Relaxed point defects in HfZr3Sn4O12 (P1)

Each is one defect in a periodic cell, named by the atoms that it adds and removes. Nearby atoms may have rearranged, and its site needn't be the most stable one. Unless it was free, the lattice is the bulk crystal's, which may come from another functional.

N in place of one O atom (Hf8NO95Sn32Zr24, atomic moments summing to 0.9 μB), relaxed in r2SCAN+rVV10:
160
Lattice="-9.9131 0.008 -10.3467 -9.9272 -0.008 10.3614 -9.9201 10.5488 -0.0009" pbc="T T T"
O -12.279 1.376 -7.762
O -17.158 6.702 -7.775
O -17.482 9.292 -7.778
O -12.615 4.082 -7.748
O -9.567 0.713 -7.221
O -10.294 3.337 -7.176
O -20.191 8.615 -7.185
Sn -13.609 2.547 -6.489
Zr -8.588 2.5 -6.462
Zr -11.248 5.142 -6.459
Sn -16.15 5.177 -6.501
Zr -18.494 7.777 -6.468
Sn -13.603 7.822 -6.498
Zr -21.161 10.42 -6.456
Sn -16.151 10.461 -6.491
O -12.276 1.28 -5.172
O -17.491 3.929 -5.186
O -12.6 3.86 -5.162
O -17.152 6.489 -5.172
O -12.272 6.556 -5.18
O -22.517 9.133 -5.162
O -17.495 9.206 -5.178
O -7.235 1.216 -5.149
O -9.568 1.913 -4.602
O -10.244 4.567 -4.601
O -19.478 7.191 -4.611
O -20.165 9.842 -4.598
Sn -13.616 0.11 -3.896
Hf -8.573 0.164 -3.872
Sn -16.154 2.759 -3.926
Zr -11.252 2.791 -3.872
Hf -18.484 5.437 -3.868
Sn -13.608 5.39 -3.901
Sn -16.151 8.034 -3.91
Zr -21.166 8.061 -3.871
O -17.169 1.434 -2.661
O -12.285 1.373 -2.587
O -7.243 1.431 -2.589
O -17.48 4.021 -2.611
O -7.589 4.017 -2.611
O -12.608 4.075 -2.574
O -12.272 6.647 -2.594
O -22.199 6.65 -2.585
O -17.16 6.71 -2.596
O -22.526 9.349 -2.578
O -17.506 9.295 -2.604
O -12.6 9.351 -2.585
O -19.482 5.978 -2.051
O -9.563 5.966 -2.058
O -9.569 0.699 -2.049
O -20.209 3.34 -1.992
O -10.289 3.329 -2.004
O -20.203 8.611 -2.005
O -10.276 8.607 -2.022
Zr -18.46 2.47 -1.269
Sn -13.608 2.546 -1.311
Zr -8.587 2.497 -1.289
Sn -3.686 2.546 -1.323
Zr -21.162 5.13 -1.273
Zr -11.247 5.142 -1.281
Sn -16.157 5.185 -1.309
Sn -6.234 5.17 -1.33
Sn -23.531 7.822 -1.315
Zr -18.502 7.773 -1.287
Sn -13.603 7.819 -1.322
Zr -8.58 7.772 -1.293
Zr -21.171 10.411 -1.278
Zr -11.24 10.418 -1.287
Sn -26.086 10.489 -1.285
Sn -16.155 10.451 -1.321
N -17.156 1.221 0.006
O -7.241 1.212 -0.001
O -12.278 1.278 0.002
O -2.369 1.272 -0.007
O -22.528 3.858 0.02
O -12.6 3.857 0.012
O -7.574 3.917 -0.01
O -17.509 3.986 -0.012
O -17.154 6.515 0.007
O -7.238 6.463 -0.004
O -22.204 6.556 0.003
O -12.276 6.552 -0.003
O -27.403 9.139 0.012
O -22.521 9.13 0.011
O -12.598 9.128 0.007
O -17.496 9.209 -0.004
O -10.229 9.823 0.538
O -19.527 1.902 0.565
O -9.57 1.907 0.562
O -20.181 4.574 0.595
O -10.245 4.556 0.57
O -19.489 7.189 0.563
O -9.571 7.17 0.553
O -20.17 9.838 0.573
Sn -16.174 2.681 1.217
Sn -13.615 0.108 1.278
Sn -3.691 0.105 1.271
Hf -18.471 0.166 1.299
Hf -8.575 0.159 1.296
Sn -6.235 2.747 1.26
Zr -21.179 2.787 1.313
Zr -11.254 2.786 1.305
Sn -23.536 5.387 1.28
Hf -18.494 5.436 1.299
Sn -13.616 5.382 1.277
Hf -8.573 5.431 1.295
Sn -26.071 8.015 1.275
Sn -16.156 8.029 1.27
Zr -21.175 8.057 1.306
Zr -11.245 8.064 1.296
O -17.157 1.423 2.647
O -12.283 1.369 2.59
O -7.244 1.419 2.564
O -17.535 4 2.565
O -7.589 4.006 2.56
O -12.61 4.071 2.6
O -22.198 6.643 2.591
O -12.273 6.643 2.585
O -17.167 6.697 2.579
O -22.529 9.346 2.598
O -17.513 9.285 2.571
O -12.602 9.344 2.592
O -9.572 0.696 3.114
O -19.49 5.971 3.134
O -9.565 5.968 3.122
O -10.286 3.33 3.164
O -20.206 8.602 3.171
Sn -16.172 5.151 3.84
Sn -16.153 10.44 3.843
Sn -13.612 2.541 3.867
Zr -8.585 2.488 3.878
Zr -11.25 5.134 3.897
Zr -18.507 7.763 3.892
Sn -13.607 7.813 3.855
Zr -21.173 10.409 3.899
O -7.244 1.204 5.144
O -12.276 1.271 5.181
O -17.498 3.919 5.179
O -12.595 3.85 5.192
O -17.159 6.479 5.18
O -12.274 6.548 5.172
O -22.527 9.126 5.188
O -17.491 9.193 5.173
O -9.572 1.905 5.72
O -19.488 7.179 5.744
O -20.168 9.828 5.741
O -10.242 4.562 5.751
Sn -13.615 5.38 6.449
Sn -13.614 0.11 6.456
Hf -8.572 0.159 6.465
Sn -16.161 2.745 6.454
Zr -11.24 2.784 6.497
Hf -18.496 5.431 6.477
Sn -16.157 8.033 6.455
Zr -21.175 8.06 6.481
O -12.291 1.37 7.766
O -12.618 4.071 7.777
O -17.168 6.699 7.756
O -17.505 9.301 7.756
O -9.587 0.701 8.264
